Relaxed crystal structures

Sc3Se5 (Cmcm), relaxed in r2SCAN+rVV10:
{"group": "Cmcm", "cell": {"a": 3.882, "b": 6.732, "c": 30.362}, "sites": [["Sc", "4c", 0, 0.015, 0.25], ["Sc", "8f", 0, 0.3333, 0.0582], ["Se", "4a", 0, 0, 0], ["Se", "8f", 0, 0.3335, 0.6017], ["Se", "8f", 0, 0.3482, 0.2015]]}

Sc3Se5 (C2/m), relaxed in r2SCAN+rVV10:
{"group": "C2/m", "cell": {"a": 6.569, "b": 12.374, "c": 9.352, "beta": 90.11}, "sites": [["Sc", "8j", 0.1619, 0.1522, 0.8355], ["Sc", "4h", 0.5, 0.1583, 0.5], ["Se", "4i", 0.1403, 0, 0.0795], ["Se", "4i", 0.3486, 0, 0.6753], ["Se", "4g", 0.5, 0.1983, 0], ["Se", "8j", 0.1698, 0.1936, 0.3347]]}

Sc3Se5 (C2/m), relaxed in r2SCAN+rVV10:
{"group": "C2/m", "cell": {"a": 37.43, "b": 3.828, "c": 5.364, "beta": 93.39}, "sites": [["Sc", "4i", 0.0654, 0.5, 0.1724], ["Sc", "4i", 0.1207, 0, 0.6952], ["Sc", "4i", 0.2223, 0, 0.7386], ["Se", "4i", 0.014, 0, 0.2048], ["Se", "4i", 0.0696, 0.5, 0.6755], ["Se", "4i", 0.1163, 0, 0.1941], ["Se", "4i", 0.1714, 0.5, 0.7177], ["Se", "4i", 0.2275, 0, 0.2407]]}

Sc3Se5 (P-1), relaxed in r2SCAN+rVV10:
{"group": "P-1", "cell": {"a": 6.616, "b": 6.625, "c": 37.241, "alpha": 88.01, "beta": 87.85, "gamma": 70.46}, "sites": [["Se", "2i", 0.9383, 0.186, 0.0137], ["Se", "2i", 0.4225, 0.6848, 0.0155], ["Sc", "2i", 0.5797, 0.3089, 0.0628], ["Se", "2i", 0.8255, 0.5645, 0.0632], ["Se", "2i", 0.3263, 0.0708, 0.0624], ["Sc", "2i", 0.0623, 0.3054, 0.1139], ["Sc", "2i", 0.5634, 0.803, 0.1134], ["Se", "2i", 0.8145, 0.0556, 0.1136], ["Se", "2i", 0.317, 0.5492, 0.1132], ["Sc", "2i", 0.5558, 0.2966, 0.1651], ["Se", "2i", 0.8016, 0.5477, 0.1647], ["Se", "2i", 0.3092, 0.0473, 0.1646], ["Sc", "2i", 0.5463, 0.7902, 0.2168], ["Se", "2i", 0.7919, 0.041, 0.2174], ["Se", "2i", 0.3015, 0.5382, 0.2174], ["Sc", "2i", 0.5381, 0.2826, 0.2687], ["Sc", "2i", 0.0383, 0.7825, 0.2677], ["Se", "2i", 0.7863, 0.5345, 0.2682], ["Se", "2i", 0.2898, 0.0309, 0.2682], ["Sc", "2i", 0.5297, 0.7754, 0.3194], ["Se", "2i", 0.7813, 0.0205, 0.3189], ["Se", "2i", 0.2784, 0.5303, 0.3189], ["Sc", "2i", 0.0211, 0.7681, 0.3715], ["Se", "2i", 0.7696, 0.523, 0.372], ["Se", "2i", 0.2725, 0.013, 0.372], ["Sc", "2i", 0.0128, 0.2609, 0.4222], ["Sc", "2i", 0.5126, 0.7608, 0.4232], ["Se", "2i", 0.7643, 0.0091, 0.4227], ["Se", "2i", 0.261, 0.5126, 0.4227], ["Sc", "2i", 0.0043, 0.7536, 0.474], ["Se", "2i", 0.7592, 0.5023, 0.4735], ["Se", "2i", 0.2495, 0.0052, 0.4735]]}

Sc3Se5 (C2), relaxed in r2SCAN+rVV10:
{"group": "C2", "cell": {"a": 10.71, "b": 7.72, "c": 37.115, "beta": 95.92}, "sites": [["Se", "2a", 0, 0.18, 0], ["Se", "2a", 0, 0.6773, 0], ["Se", "4c", 0.1573, 0.0119, 0.0348], ["Se", "4c", 0.1593, 0.5083, 0.0348], ["Sc", "4c", 0.0931, 0.2625, 0.081], ["Sc", "4c", 0.092, 0.7619, 0.0799], ["Se", "4c", 0.8548, 0.2924, 0.0889], ["Se", "4c", 0.8518, 0.7906, 0.0864], ["Sc", "4c", 0.8691, 0.0353, 0.1349], ["Se", "4c", 0.1229, 0.0246, 0.1366], ["Se", "4c", 0.1173, 0.5285, 0.1367], ["Sc", "4c", 0.1388, 0.2774, 0.1886], ["Sc", "4c", 0.1386, 0.7776, 0.1897], ["Se", "4c", 0.8879, 0.2761, 0.1902], ["Se", "4c", 0.89, 0.7843, 0.189], ["Sc", "4c", 0.907, 0.0278, 0.2403], ["Se", "4c", 0.1574, 0.0315, 0.2395], ["Se", "4c", 0.1562, 0.524, 0.2395], ["Sc", "4c", 0.1759, 0.2777, 0.2928], ["Se", "4c", 0.9265, 0.2729, 0.2937], ["Se", "4c", 0.9259, 0.7824, 0.2936], ["Sc", "4c", 0.9447, 0.0276, 0.3452], ["Sc", "4c", 0.9442, 0.5276, 0.3437], ["Se", "4c", 0.1944, 0.0318, 0.3444], ["Se", "4c", 0.1944, 0.5235, 0.3444], ["Sc", "4c", 0.213, 0.2776, 0.3964], ["Se", "4c", 0.9625, 0.2822, 0.3955], ["Se", "4c", 0.9628, 0.773, 0.3955], ["Sc", "4c", 0.9815, 0.5276, 0.4481], ["Se", "4c", 0.2315, 0.0322, 0.449], ["Se", "4c", 0.232, 0.523, 0.449], ["Sc", "4c", 0.2503, 0.2777, 0.5008], ["Se", "2b", 0, 0.2819, 0.5], ["Se", "2b", 0, 0.7733, 0.5]]}

Sc3Se5 (P2), no spin, relaxed in r2SCAN+rVV10:
{"group": "P2", "cell": {"a": 5.373, "b": 3.814, "c": 37.831, "beta": 87.57}, "sites": [["Se", "1a", 0, 0.345, 0], ["Se", "2e", 0.2745, -0.0012, 0.0338], ["Sc", "2e", 0.1133, 0.4953, 0.0819], ["Se", "2e", 0.6214, 0.5304, 0.0889], ["Se", "2e", 0.1088, 0.0078, 0.1326], ["Sc", "2e", 0.6067, 0.0254, 0.139], ["Se", "2e", 0.5927, 0.5255, 0.1891], ["Sc", "2e", 0.5777, 0.0257, 0.2394], ["Se", "2e", 0.0762, 0.0256, 0.2443], ["Se", "2e", 0.5628, 0.5257, 0.2892], ["Sc", "2e", 0.0613, 0.5256, 0.2942], ["Se", "2e", 0.0463, 0.0256, 0.3445], ["Sc", "2e", 0.0313, 0.5256, 0.3949], ["Se", "2e", 0.5298, 0.5256, 0.3998], ["Se", "2e", 0.0164, 0.0256, 0.4447], ["Sc", "2e", 0.515, 0.0256, 0.4497], ["Se", "1d", 0.5, 0.5256, 0.5]]}

Sc3Se5 (P-1), relaxed in r2SCAN+rVV10:
{"group": "P-1", "cell": {"a": 6.737, "b": 6.514, "c": 18.877, "alpha": 83.96, "beta": 79.53, "gamma": 71.03}, "sites": [["Se", "1a", 0, 0, 0], ["Se", "1e", 0.5, 0.5, 0], ["Sc", "2i", 0.6471, 0.1169, 0.0847], ["Se", "2i", 0.9601, 0.3081, 0.0881], ["Se", "2i", 0.4559, 0.8143, 0.0861], ["Sc", "2i", 0.6495, 0.547, 0.1894], ["Sc", "2i", 0.1335, 0.0409, 0.1916], ["Se", "2i", 0.3802, 0.3056, 0.1952], ["Se", "2i", 0.8744, 0.8156, 0.186], ["Sc", "2i", 0.5928, 0.0319, 0.2931], ["Se", "2i", 0.8418, 0.2812, 0.2922], ["Se", "2i", 0.354, 0.7766, 0.2913], ["Sc", "2i", 0.5479, 0.5152, 0.3973], ["Se", "2i", 0.3006, 0.2649, 0.3986], ["Se", "2i", 0.793, 0.7658, 0.3979], ["Sc", "1f", 0.5, 0, 0.5], ["Sc", "1g", 0, 0.5, 0.5], ["Se", "2i", 0.7484, 0.254, 0.5002]]}

Sc3Se5 (C2/m), relaxed in r2SCAN+rVV10:
{"group": "C2/m", "cell": {"a": 6.667, "b": 11.468, "c": 25.345, "beta": 96.85}, "sites": [["Se", "2a", 0, 0, 0], ["Se", "4i", 0.14, 0.5, 0.0676], ["Se", "8j", 0.1376, 0.1626, 0.0669], ["Sc", "4i", 0.8398, 0.5, 0.1291], ["Sc", "8j", 0.8336, 0.1614, 0.1282], ["Se", "4i", 0.5245, 0.5, 0.191], ["Se", "8j", 0.532, 0.167, 0.1896], ["Sc", "4i", 0.7201, 0, 0.2523], ["Se", "4i", 0.9202, 0.5, 0.314], ["Se", "8j", 0.9136, 0.1645, 0.3151], ["Sc", "4i", 0.6103, 0.5, 0.3762], ["Sc", "8j", 0.6105, 0.1663, 0.3761], ["Se", "4i", 0.3005, 0.5, 0.4382], ["Se", "8j", 0.3075, 0.1646, 0.4372], ["Sc", "2d", 0.5, 0, 0.5]]}

Sc3Se5 (P-1), relaxed in r2SCAN+rVV10:
{"group": "P-1", "cell": {"a": 6.64, "b": 6.619, "c": 38.023, "alpha": 85.76, "beta": 90.89, "gamma": 70.74}, "sites": [["Se", "2i", 0.1269, 0.0425, 0.0211], ["Se", "2i", 0.8222, 0.6252, 0.0024], ["Sc", "2i", -0.11, 0.4568, 0.0742], ["Se", "2i", 0.1323, 0.7092, 0.0727], ["Se", "2i", 0.6382, 0.2289, 0.0713], ["Sc", "2i", 0.4061, 0.4405, 0.1209], ["Sc", "2i", -0.1049, 0.9467, 0.1204], ["Se", "2i", 0.1551, 0.1911, 0.1212], ["Se", "2i", 0.6525, 0.6899, 0.1205], ["Sc", "2i", -0.0836, 0.417, 0.1723], ["Se", "2i", 0.1582, 0.6697, 0.1709], ["Se", "2i", 0.6685, 0.1687, 0.1716], ["Sc", "2i", -0.0709, 0.891, 0.2219], ["Se", "2i", 0.1741, 0.1435, 0.2228], ["Se", "2i", 0.6835, 0.6389, 0.2228], ["Sc", "2i", -0.0583, 0.3653, 0.2734], ["Sc", "2i", 0.4417, 0.8661, 0.2721], ["Se", "2i", 0.1888, 0.6184, 0.2727], ["Se", "2i", 0.6948, 0.1128, 0.2727], ["Sc", "2i", -0.0453, 0.8401, 0.3229], ["Se", "2i", 0.2067, 0.0853, 0.3223], ["Se", "2i", 0.7021, 0.5956, 0.3223], ["Sc", "2i", 0.4677, 0.8142, 0.3739], ["Se", "2i", 0.2157, 0.5692, 0.3745], ["Se", "2i", 0.72, 0.0585, 0.3745], ["Sc", "2i", 0.4805, 0.2889, 0.4236], ["Sc", "2i", -0.0193, 0.7883, 0.4248], ["Se", "2i", 0.2332, 0.0362, 0.4242], ["Se", "2i", 0.7279, 0.541, 0.4242], ["Sc", "2i", 0.4935, 0.763, 0.4746], ["Se", "2i", 0.2488, 0.5111, 0.474], ["Se", "2i", 0.7379, 0.0154, 0.474]]}

Sc3Se5 (C2/m), relaxed in r2SCAN+rVV10:
{"group": "C2/m", "cell": {"a": 6.599, "b": 19.082, "c": 6.569, "beta": 109.31}, "sites": [["Sc", "2a", 0, 0, 0], ["Sc", "2d", 0, 0.5, 0.5], ["Sc", "4g", 0, 0.2022, 0], ["Sc", "4g", 0, 0.3969, 0], ["Se", "4i", 0.2535, 0, 0.7508], ["Se", "8j", 0.2489, 0.099, 0.2514], ["Se", "8j", 0.2498, 0.2993, 0.2456]]}

Sc3Se5 (P-1), relaxed in r2SCAN+rVV10:
{"group": "P-1", "cell": {"a": 6.676, "b": 6.608, "c": 46.125, "alpha": 90.74, "beta": 93.46, "gamma": 70.93}, "sites": [["Se", "1a", 0, 0, 0], ["Se", "1e", 0.5, 0.5, 0], ["Se", "2i", 0.8827, 0.4659, 0.0302], ["Se", "2i", 0.3861, 0.8743, 0.0242], ["Sc", "2i", 0.07, 0.0534, 0.0597], ["Sc", "2i", 0.5385, 0.5385, 0.0645], ["Se", "2i", 0.3392, 0.2723, 0.0686], ["Se", "2i", 0.8259, 0.7611, 0.0642], ["Sc", "2i", 0.0927, 0.5142, 0.1066], ["Se", "2i", 0.8412, 0.2672, 0.103], ["Se", "2i", 0.3138, 0.7886, 0.1035], ["Sc", "2i", 0.0934, 0.0219, 0.1467], ["Se", "2i", 0.3439, 0.2709, 0.1488], ["Se", "2i", 0.8537, 0.766, 0.1474], ["Sc", "2i", 0.1146, 0.5175, 0.1894], ["Sc", "2i", 0.6154, 0.0151, 0.1883], ["Se", "2i", 0.8678, 0.2642, 0.1886], ["Se", "2i", 0.3595, 0.7713, 0.1883], ["Sc", "2i", 0.1329, 0.0148, 0.23], ["Se", "2i", 0.3855, 0.2588, 0.2296], ["Se", "2i", 0.8806, 0.7695, 0.2297], ["Sc", "2i", 0.6506, 0.0126, 0.2718], ["Se", "2i", 0.9039, 0.2567, 0.2724], ["Se", "2i", 0.3984, 0.7679, 0.2724], ["Sc", "2i", 0.1691, 0.0101, 0.3138], ["Sc", "2i", 0.6687, 0.5102, 0.3126], ["Se", "2i", 0.4224, 0.2573, 0.3132], ["Se", "2i", 0.9153, 0.763, 0.3132], ["Sc", "2i", 0.6869, 0.0079, 0.3545], ["Se", "2i", 0.9305, 0.2606, 0.354], ["Se", "2i", 0.4428, 0.7553, 0.354], ["Sc", "2i", 0.705, 0.5056, 0.3964], ["Se", "2i", 0.4614, 0.253, 0.3969], ["Se", "2i", 0.9491, 0.7582, 0.3969], ["Sc", "2i", 0.2227, 0.5034, 0.4371], ["Sc", "2i", 0.7232, 0.0033, 0.4383], ["Se", "2i", 0.9694, 0.2563, 0.4378], ["Se", "2i", 0.4766, 0.7504, 0.4378], ["Sc", "2i", 0.741, 0.5011, 0.4792], ["Se", "2i", 0.488, 0.2567, 0.4785], ["Se", "2i", 0.9934, 0.7456, 0.4785]]}

Sc3Se5 (C2/m), relaxed in r2SCAN+rVV10:
{"group": "C2/m", "cell": {"a": 16.57, "b": 3.852, "c": 12.818, "beta": 110.14}, "sites": [["Sc", "4i", 0.0334, 0, 0.3193], ["Sc", "4i", 0.3127, 0, 0.7793], ["Sc", "4i", 0.3488, 0, 0.1067], ["Se", "4i", 0.1416, 0, 0.7458], ["Se", "4i", 0.1739, 0, 0.0548], ["Se", "4i", 0.2006, 0, 0.3622], ["Se", "4i", 0.4361, 0, 0.5225], ["Se", "4i", 0.4836, 0, 0.8391]]}
